Relaxed structures: amorphous Sb40Se45Te10S5

A learned potential made each cell by melting and quenching, and DFT then relaxed it at 0 K.

A cell of the glass, with its volume free (5 S, 40 Sb, 45 Se and 10 Te atoms), relaxed in r2SCAN+rVV10:
100
Lattice="14.6861 0 0 0 14.6861 0 0 0 14.6861" pbc="T T T"
Se 1.767 9.576 0.17
Se 6.377 5.359 0.516
Te 5.218 9.053 0.521
Sb 8.995 5.206 0.74
Te 12.565 10.947 0.667
Sb 3.613 11.341 0.859
Sb 1.925 1.702 1.139
Se 0.086 13.911 1.189
Sb 11.946 7.661 1.38
Sb 6.36 1.165 1.627
Se 12.196 4.999 1.551
Se 6.572 13.272 1.599
Se 3.59 3.691 1.656
Sb 1.341 5.006 1.927
Te 9.119 2.02 1.952
Sb 12.398 13.41 2.108
Sb 0.251 10.299 2.168
Se 3.22 14.651 2.48
Se 0.148 2.815 2.761
Sb 4.22 6.865 2.843
Se 14.184 7.939 2.867
Se 6.765 6.898 3.569
Se 10.489 9.828 4.049
Sb 6.739 4.283 4.135
Se 3.009 8.837 4.074
Se 6.39 0.919 4.368
Se 5.741 11.433 4.428
Se 9.334 13.257 4.48
Te 13.408 12.397 4.608
Sb 3.808 1.176 4.849
Se 9.241 4.04 4.821
Se 3.322 5.264 4.774
Te 12.119 1.514 4.895
Sb 11.265 7.53 4.982
Sb 0.024 0.16 5.407
Sb 13.555 3.932 5.529
Sb 7.61 9.077 5.473
Se 2.766 13.531 5.642
Sb 7.124 13.111 5.944
Sb 10.555 11.612 6.056
S 0.229 6.663 6.182
Sb 13.617 8.754 6.211
Sb 2.646 7.31 6.271
Sb 4.178 10.584 6.36
Se 1.165 3.206 6.521
Se 6.074 4.242 6.639
Te 9.351 7.411 7.071
Se 5.661 8.532 7.12
S 8.246 11.034 7.075
Se 8.795 1.339 7.252
Sb 8.542 4 7.357
Se 4.936 1.032 7.494
Sb 11.695 1.074 7.886
S 12.635 3.868 7.937
Se 1.063 10.844 7.996
Sb 3.324 13.874 8.249
Te 14.331 14.544 8.187
Se 5.122 11.957 8.39
Se 12.573 8.66 8.596
Se 10.54 13.372 8.808
Sb 0.165 3.41 8.994
Se 3.527 5.304 9.04
Sb 6.076 5.872 9.514
Sb 13.562 10.897 9.502
Sb 8.727 0.321 9.673
Sb 9.717 10.28 9.784
Se 6.701 3.281 9.936
Te 0.072 6.067 10.03
Se 3.637 8.652 10.032
Sb 4.21 2.375 10.089
Sb 2.416 10.902 10.288
Te 10.755 2.179 10.617
Se 8.399 8.131 10.616
Se 7.822 11.753 10.834
Se 4.997 14.613 10.836
Sb 2.665 6.453 11.22
Se 0.267 10.051 11.557
Sb 13.37 1.321 11.888
S 5.71 6.396 11.864
Sb 6.726 9.654 11.91
Se 11.266 10.163 11.926
Se 1.355 14.534 11.955
Se 12.673 13.528 12.103
Sb 11.132 7.558 12.279
Se 3.792 3.202 12.599
Sb 6.379 4.102 12.9
Sb 3.716 0.09 13.083
Se 9.461 4.198 13.126
Se 3.963 12.06 13.082
Se 7.066 1.188 13.379
Sb 0.067 12.637 13.421
Sb 13.023 4.635 13.803
Se 13.308 7.74 13.838
Sb 7.344 13.048 13.796
Sb 9.651 1.402 13.889
Se 0.92 4.646 14.062
S 9.665 7.527 14.249
Se 9.845 13.292 14.151
Se 12.826 1.97 14.315
Te 7.734 10.141 14.663

A cell of the glass, with its volume free (5 S, 40 Sb, 45 Se and 10 Te atoms), relaxed in r2SCAN+rVV10:
100
Lattice="14.6408 0 0 0 14.6408 0 0 0 14.6408" pbc="T T T"
Se 12.574 8.435 0.32
Te 7.566 11.963 0.454
Se 3.616 10.846 0.593
Sb 0.965 1.826 0.665
Sb 0.532 8.098 0.678
Te 10.591 0.313 0.862
Te 6.379 1.504 0.892
Sb 4.911 13.01 1.247
Se 7.897 3.532 1.338
Te 12.047 4.203 1.448
S 10.537 10.866 1.505
Se 8.584 7.329 1.771
Te 4.052 7.114 2.035
Se 14.003 0.361 2.154
Sb 12.731 10.859 2.592
Sb 9.698 12.855 2.687
Se 2.852 14.463 2.733
Se 3.805 3.333 2.778
Sb 9.866 2.532 2.89
Sb 2.205 5.291 3.185
Sb 7.202 5.767 3.389
Sb 11.485 6.087 3.429
Se 1.389 10.58 3.376
Sb 3.806 9.652 3.515
Sb 13.99 2.551 3.705
Te 5.999 12.239 3.749
Se 8.004 0.904 4.046
Se 11.99 12.922 4.078
Se 12.133 9.172 4.548
Sb 1.143 13.754 4.528
S 11.911 1.68 4.716
Se 9.458 4.886 4.676
Sb 4.875 14.592 4.891
Se 13.417 5.309 5.105
Se 6.855 7.887 5.07
Sb 0.745 8.754 5.332
Sb 3.696 2.951 5.434
S 2.585 5.124 5.638
Se 0.799 1.504 5.714
Se 3.288 8.655 5.884
Te 6.41 3.987 6.238
Sb 9.533 7.942 6.295
Sb 8.798 14.484 6.259
Se 3.072 13.463 6.376
Sb 11.866 10.828 6.532
Se 8.83 10.509 6.671
Se 0.141 10.841 6.925
Sb 12.271 1.915 7.164
Se 6.397 14.611 7.219
Sb 6.039 6.648 7.266
Se 9.655 2.052 7.373
Sb 13.081 5.954 7.729
Se 12.334 14.025 7.723
Se 0.713 7.254 7.787
Se 11.64 8.689 8.065
Sb 4.683 11.083 8.103
Se 8.466 6.694 8.293
S 14.576 4.106 8.519
Te 3.39 3.042 8.63
Sb 0.21 13.81 8.657
Sb 6.142 2.893 9.173
Sb 0.167 9.47 9.185
Sb 8.704 10.068 9.267
Se 6.196 9.388 9.448
Se 8.473 12.615 9.822
Se 10.682 4.03 9.927
Te 2.916 9.786 9.883
Sb 5.406 13.258 9.959
Se 14.624 1.286 10.203
Se 2.863 13.786 10.305
Sb 11.14 12.558 10.428
Sb 9.315 1.932 10.531
Se 14.204 12.118 10.543
Se 6.274 5.061 10.662
Se 2.2 6.278 10.668
Sb 0.158 4.725 10.908
Se 12.995 6.652 10.97
Sb 2.852 1.619 11.112
Se 11.12 0.246 11.624
Se 5.59 1.403 11.597
Se 5.131 11.987 12.239
Sb 11.257 5.115 12.255
Te 9.623 7.444 12.317
Sb 14.005 0.048 12.481
Sb 7.241 10.557 12.577
Se 10.777 11.49 12.819
Sb 5.908 3.672 12.913
Sb 13.004 10.139 12.95
Se 8.993 2.791 12.965
Se 1.403 8.995 13.021
Sb 3.023 6.201 13.153
Sb 1.941 11.573 13.312
S 3.438 3.785 13.413
Se 1.91 0.063 13.636
Se 13.715 2.422 13.561
Se 5.913 8.559 13.615
Sb 8.314 0.233 13.799
Sb 7.575 6.628 14.061
Se 0.721 5.695 14.317
Se 14.217 11.966 14.441

A cell of the glass, with its volume free (5 S, 40 Sb, 45 Se and 10 Te atoms), relaxed in r2SCAN+rVV10:
100
Lattice="14.5855 0 0 0 14.5855 0 0 0 14.5855" pbc="T T T"
Se 8.575 1.951 0.058
Se 4.737 6.576 0.145
Sb 1.462 0.588 0.162
Se 9.962 10.982 0.238
Sb 10.283 7.007 0.613
Sb 7 3.916 0.717
Sb 11.188 3.004 0.807
Sb 2.628 11.224 0.792
Sb 8.408 13.028 0.766
Sb 12.168 12.333 0.92
Se 10.599 14.402 1.092
Se 7.977 7.917 1.447
Te 13.694 4.373 1.756
Se 14.273 0.095 2.033
Se 9.817 4.885 2.095
Se 0.569 10.558 2.193
Se 11.813 8.175 2.356
Te 4.621 9.544 2.536
Te 3.443 13.553 2.561
Se 1.658 6.831 2.652
Se 2.57 2.904 2.776
Sb 10.064 10.041 3.08
Se 6.392 1.748 3.152
S 5.042 5.507 3.344
Se 7.844 12.381 3.319
Se 11.931 11.782 3.452
Sb 0.155 2.235 3.555
Sb 1.996 9.051 4.045
Sb 12.143 5.156 4.128
Te 10.842 2.593 4.342
Sb 5.15 11.787 4.41
Sb 1.153 13.008 4.381
Sb 2.785 5.341 4.481
Sb 3.855 1.244 4.642
Sb 6.522 4.049 4.736
Sb 5.948 7.863 4.835
Sb 7.812 0.318 4.877
Se 14.313 8.471 5.528
Se 14.205 4.409 5.741
Se 1.492 0.625 5.819
Se 10.162 9.522 5.769
Se 3.61 7.628 5.974
Se 4.543 3.316 6.244
Te 2.771 11.436 6.151
Se 5.817 14.033 6.26
Sb 8.519 11.371 6.443
Sb 12.432 1.751 6.46
Se 6.211 10.056 6.547
Se 13.473 12.025 6.493
Se 7.01 6.118 6.714
Se 10.815 14.305 6.653
Se 10.89 5.757 6.885
Te 8.049 2.447 7.183
Sb 0.174 10.034 7.534
Sb 13.382 5.951 7.733
Sb 8.842 8.156 8.316
Sb 10.733 3.37 8.389
Sb 5.179 6.524 8.586
Sb 12.214 13.079 8.555
Se 9.199 10.743 8.947
Sb 8.289 0.274 9
S 13.727 0.375 9.013
Te 1.91 5.402 8.983
Sb 3.49 3.082 9.139
Se 12.607 9.57 9.266
Se 13 4.105 9.521
Se 1.553 12.422 9.551
Se 3.019 9.034 9.685
S 5.511 4.347 9.756
Se 9.089 4.954 9.872
Se 5.274 12.215 9.971
Se 10.385 1.264 10.191
Sb 10.784 7.138 10.223
Se 6.953 7.681 10.197
Se 6.39 1.331 10.54
Sb 0.2 14.078 11.131
Sb 7.403 10.604 11.226
Sb 3.124 11.165 11.203
Sb 2.536 7.143 11.435
Sb 14.008 10.259 11.409
Se 2.761 2.103 11.521
Se 14.518 7.082 11.55
Se 12.755 12.566 11.794
Se 8.395 13.021 11.877
Sb 5.931 13.841 11.993
Sb 8.946 3.211 12.076
Sb 0.636 3.551 12.072
Te 9.726 8.881 12.185
Te 11.44 4.325 12.897
Sb 4.262 4.591 13.018
S 7.489 5.05 13.112
Se 14.001 1.664 13.43
Se 12.719 9.434 13.527
Se 2.163 8.979 13.611
Sb 6.813 7.744 13.674
S 1.432 12.955 13.704
Te 5.886 10.504 13.763
Se 1.824 4.759 14.081
Sb 0.002 7.654 14.128
Se 4.964 2.532 14.409

A cell of the glass, with its volume free (5 S, 40 Sb, 45 Se and 10 Te atoms), relaxed in r2SCAN+rVV10:
100
Lattice="14.5715 0 0 0 14.5715 0 0 0 14.5715" pbc="T T T"
S 6.942 11.715 0.045
Se 10.02 2.522 0.092
Sb 12.355 1.488 0.524
Sb 3.137 0.087 0.581
Sb 8.316 9.652 0.702
Sb 8.75 13.426 0.943
Sb 10.775 5.939 1.06
Sb 7.181 5.96 1.178
Sb 6.425 1.968 1.276
Se 2.603 8.207 1.326
Sb 4.155 10.282 1.426
Se 14.152 6.485 1.662
Sb 13.23 8.91 1.953
Se 9.833 11.327 2.033
Se 11.635 14.094 2.133
Sb 0.97 11.892 2.247
Te 3.804 2.361 2.507
Se 12.738 3.034 2.561
S 9.091 5.011 2.578
Se 10.851 8.076 2.625
Se 5.681 13.43 2.717
Se 1.276 14.383 2.86
Te 6.4 9.073 3.1
Se 8.961 1.688 3.417
Se 3.016 11.07 3.675
Sb 0.875 6.132 3.879
Sb 11.475 1.27 4.101
Te 6.043 4.762 4.236
Sb 7.343 11.702 4.221
Sb 3.821 14.546 4.173
Se 12.413 10.97 4.565
Sb 7.896 6.855 4.8
Se 0.747 8.417 5.083
Se 13.418 5.183 5.204
Se 9.443 13.509 5.299
Sb 8.013 2.809 5.544
Se 1.583 2.334 5.71
Sb 3.337 8.256 5.653
Se 5.842 1.178 5.909
Se 9.122 9.787 5.855
Sb 14.565 11.658 5.898
Se 13.521 13.988 6.323
Te 5.62 11.537 6.49
Sb 10.821 11.712 6.495
Te 9.922 5.37 6.726
Sb 4.311 3.229 6.75
S 2.904 6.051 6.839
Se 6.454 7.529 6.918
Sb 0.273 4.232 7.155
Se 2.509 13.279 7.173
Sb 11.612 7.721 7.336
Te 10.027 1.333 7.602
Se 13.009 2.497 7.606
Sb 0.822 0.675 7.738
Sb 7.856 14.094 7.904
Se 3.311 9.356 8.013
Sb 7.548 9.981 7.994
Se 6.672 3.848 8.116
Se 13.87 10.632 8.223
Sb 8.069 6.231 8.817
Se 13.398 6.555 8.818
Sb 4.527 14.181 8.839
Sb 2.287 7.132 9.014
Se 3.494 2.051 9.054
Se 8.97 12.137 9.241
Se 10.048 8.288 9.313
Sb 11.026 3.369 9.431
Sb 12.581 12.711 9.357
Sb 1.777 11.722 9.778
Se 6.986 0.502 10.302
Sb 6.192 2.999 10.535
Te 4.428 6.175 10.59
Se 0.149 13.632 10.568
Se 0.707 3.576 10.946
Se 5.533 10.288 10.953
Se 3.67 13.215 11.06
Te 11.968 1.356 11.227
Te 8.697 4.211 11.189
Sb 12.735 7.559 11.216
Se 11.85 11.093 11.246
Sb 6.795 8.114 11.59
Se 1.068 9.9 11.622
Sb 7.478 11.841 11.992
Se 11.785 5.316 12.109
Sb 2.863 3.125 12.33
S 0.313 6.902 12.354
Se 8.908 9.704 12.381
Sb 9.437 1.233 12.479
Sb 13.835 11.265 12.92
Sb 14.187 4.664 13.068
Sb 3.067 7.363 13.34
Se 10.122 13.331 13.31
Te 5.652 0.529 13.555
Se 1.449 1.321 13.602
Se 5.681 7.904 13.952
S 8.946 6.625 14.108
Se 12.444 9.308 14.056
Se 6.378 3.992 14.247
Se 2.54 4.943 14.264
Se 2.257 11.951 14.552

A cell of the glass, with its volume free (5 S, 40 Sb, 45 Se and 10 Te atoms), relaxed in r2SCAN+rVV10:
100
Lattice="14.6972 0 0 0 14.6972 0 0 0 14.6972" pbc="T T T"
Sb 6.604 2.955 0.051
Sb 10.09 5.757 0.331
Sb 11.518 14.259 0.483
Se 13.139 1.642 0.68
Se 3.965 2.889 0.704
Se 12.242 9.535 1.044
Sb 4.407 0.015 1.056
Sb 0.234 11.197 1.187
Te 5.487 11.832 1.153
Se 7.019 0.705 1.341
Se 2.149 9.418 1.405
Se 1.5 13.628 1.364
S 7.108 4.773 1.649
Sb 13.83 4.827 1.861
Se 8.512 8.647 1.945
Sb 10.08 10.707 1.989
Se 11.357 4.202 2.344
Se 14.078 7.106 3.139
Te 3.115 6.093 3.302
Sb 11.462 7.301 3.386
Te 12.981 13.591 3.601
Se 4.094 0.341 3.723
Sb 8.25 3.839 3.692
Se 5.49 9.014 3.653
Sb 2.925 8.853 3.91
Se 9.784 0.622 4.073
Te 0.26 3.204 4.055
Sb 14.286 11.143 4.073
Se 7.904 11.952 4.07
Sb 1.568 14.658 4.124
Se 11.052 9.793 4.297
Se 8.222 6.32 4.542
Sb 7.344 14.498 4.608
Se 1.946 12.12 4.769
Se 6.069 3.02 4.885
Sb 5.878 10.966 5.345
Sb 1.361 5.423 5.42
Se 11.921 6.248 5.729
Sb 11.011 13.562 5.65
Sb 12.071 2.841 5.773
Sb 5.295 5.287 5.972
Se 0.413 8.952 6.324
Se 9.592 3.456 6.706
Se 3.154 4.034 6.776
Sb 9.502 6.053 6.814
Se 1.639 0.672 6.857
Sb 4.546 0.223 7.047
Sb 12.637 9.153 7.097
Se 12.084 0.663 7.233
Te 7.313 9.274 7.209
Se 7.211 13.991 7.155
Se 3.852 7.867 7.447
Sb 1.46 12.909 7.801
Se 13.188 4.017 7.872
Te 9.874 10.87 7.861
Te 12.681 11.855 7.975
S 3.924 12.69 7.957
Sb 7.076 2.398 8.295
Se 6.678 5.044 8.306
Sb 1.353 7.798 8.542
Sb 5.087 9.458 9.082
Se 4.72 1.668 9.213
Sb 14.511 1.859 9.373
Sb 11.087 3.101 9.458
Se 1.932 10.104 9.643
Te 13.059 8.097 9.74
Se 1.668 3.611 10.011
Sb 4.193 5.732 10.134
S 10.546 5.375 10.245
Te 1.098 14.043 10.533
Se 8.369 2.218 10.621
Sb 8.999 10.701 10.587
Se 8.041 13.155 10.61
Sb 14.298 10.413 10.834
Se 5.758 7.723 10.871
Sb 10.475 14.128 11.072
Sb 3.842 13.024 11.272
Se 12.93 2.464 11.369
Se 2.177 6.965 11.379
Sb 8.484 4.823 11.537
Se 11.231 11.633 11.539
Sb 0.241 5.145 11.581
S 5.756 11.136 12.11
Se 5.064 4.581 12.334
Se 5.03 0.078 12.755
Sb 3.16 2.852 12.856
Se 9.117 7.41 12.865
Se 14.612 8.935 12.998
Se 2.291 11.834 13.024
Sb 12.018 8.683 13.27
Te 13.339 13.213 13.253
Se 9.679 0.167 13.421
Sb 7.047 12.837 13.479
Se 9.644 3.634 13.583
Se 1.177 4.258 13.843
S 8.832 10.843 13.791
Sb 4.125 10.236 13.941
Se 12.468 6.197 13.964
Sb 0.427 0.483 14.187
Sb 7.468 8.9 14.275

A cell of the glass, with its volume free (5 S, 40 Sb, 45 Se and 10 Te atoms), relaxed in r2SCAN+rVV10:
100
Lattice="14.6127 0 0 0 14.6127 0 0 0 14.6127" pbc="T T T"
Sb 12.505 14.245 0.013
Se 3.796 8.638 0.285
Se 12.769 5.472 0.521
Se 11.183 1.873 0.623
S 6.409 0.631 0.932
Sb 9.721 6.426 0.895
Te 6.857 6.768 1.101
Se 4.188 12.49 1.278
Sb 7.81 2.5 1.696
Se 7.818 11.9 2.145
Sb 4.814 10.061 2.157
S 0.877 7.38 2.277
Se 14.494 2.724 2.615
Te 0.292 11.803 2.589
Sb 2.75 5.777 2.659
Sb 5.957 13.756 2.87
Se 11.828 8.01 2.985
Sb 11.967 1.938 3.113
Se 3.582 1.492 3.154
Sb 13.19 5.668 3.155
Se 6.314 3.864 3.329
Se 10.847 4.295 3.508
Se 8.894 1.142 3.645
Se 11.279 12.718 3.557
Se 4.412 7.447 3.802
Sb 2.475 10.716 3.984
Sb 9.153 11.313 4.27
Sb 1.773 0.021 4.384
Sb 13.098 11.239 4.709
Se 1.74 5.237 5.039
Se 8.845 6.749 5.097
Se 3.49 12.767 5.186
Sb 3.982 2.752 5.393
Sb 7.9 2.902 5.355
Sb 10.981 8.233 5.417
Se 7.681 13.017 5.598
S 6.281 9.415 5.727
Se 13.339 3.059 5.839
Se 1.457 9.285 5.842
Se 12.898 6.628 6.147
Sb 3.253 7.132 6.112
Se 14.281 13.05 6.211
Te 6.031 1.094 6.447
Sb 12.048 0.653 6.642
Se 2.161 1.269 6.648
Se 5.776 5.494 6.574
Sb 11.27 4.374 6.654
Sb 7.322 7.571 7.048
Se 9.901 1.957 7.407
Sb 5.563 11.026 7.478
Se 10.932 12.775 7.569
Se 13.268 9.861 7.934
Sb 8.495 13.443 8.102
Sb 0.113 3.142 8.421
Sb 10.664 10.04 8.449
Sb 13.906 12.309 8.723
Se 13.387 0.871 8.892
Se 1.591 6.027 8.861
Se 10.456 7.36 8.923
Se 4.543 9.117 8.995
S 4.423 3.05 9.094
Sb 13.083 6.822 9.108
Sb 1.965 9.496 9.072
Se 7.613 11.132 9.108
Se 1.876 12.061 9.145
Se 12.358 4.277 9.233
Sb 4.917 5.464 9.309
Te 7.718 4.996 9.825
Sb 7.273 1.608 10.065
Te 5.014 14.314 10.094
Se 9.442 0.278 10.839
Se 0.908 2.949 11.049
Te 10.687 10.777 11.211
Sb 1.47 5.477 11.42
Sb 3.931 2.451 11.461
Te 7 8.23 11.675
Se 12.837 7.104 11.814
Sb 10.144 7.956 11.772
Se 1.783 8.856 11.807
Sb 13.66 9.759 11.786
Sb 0.629 14.493 11.89
Se 4.064 5.172 12.004
Se 4.13 11.336 11.998
Se 12.795 0.672 12.266
Se 6.51 2.333 12.462
Sb 7.168 5.437 12.595
Se 7.394 12.37 12.926
Sb 5.096 13.541 12.874
Se 14.542 12.24 12.99
Se 9.732 5.222 13.13
Sb 8.857 14.465 13.379
Sb 2.26 10.69 13.718
S 10.569 12.853 14.113
Te 1.756 0.676 14.348
Sb 7.02 9.236 14.333
Se 1.824 4.474 14.45
Sb 0.286 6.903 14.501
Sb 14.467 2.843 14.594
Te 9.942 9.154 14.559
Te 13.582 9.614 14.567
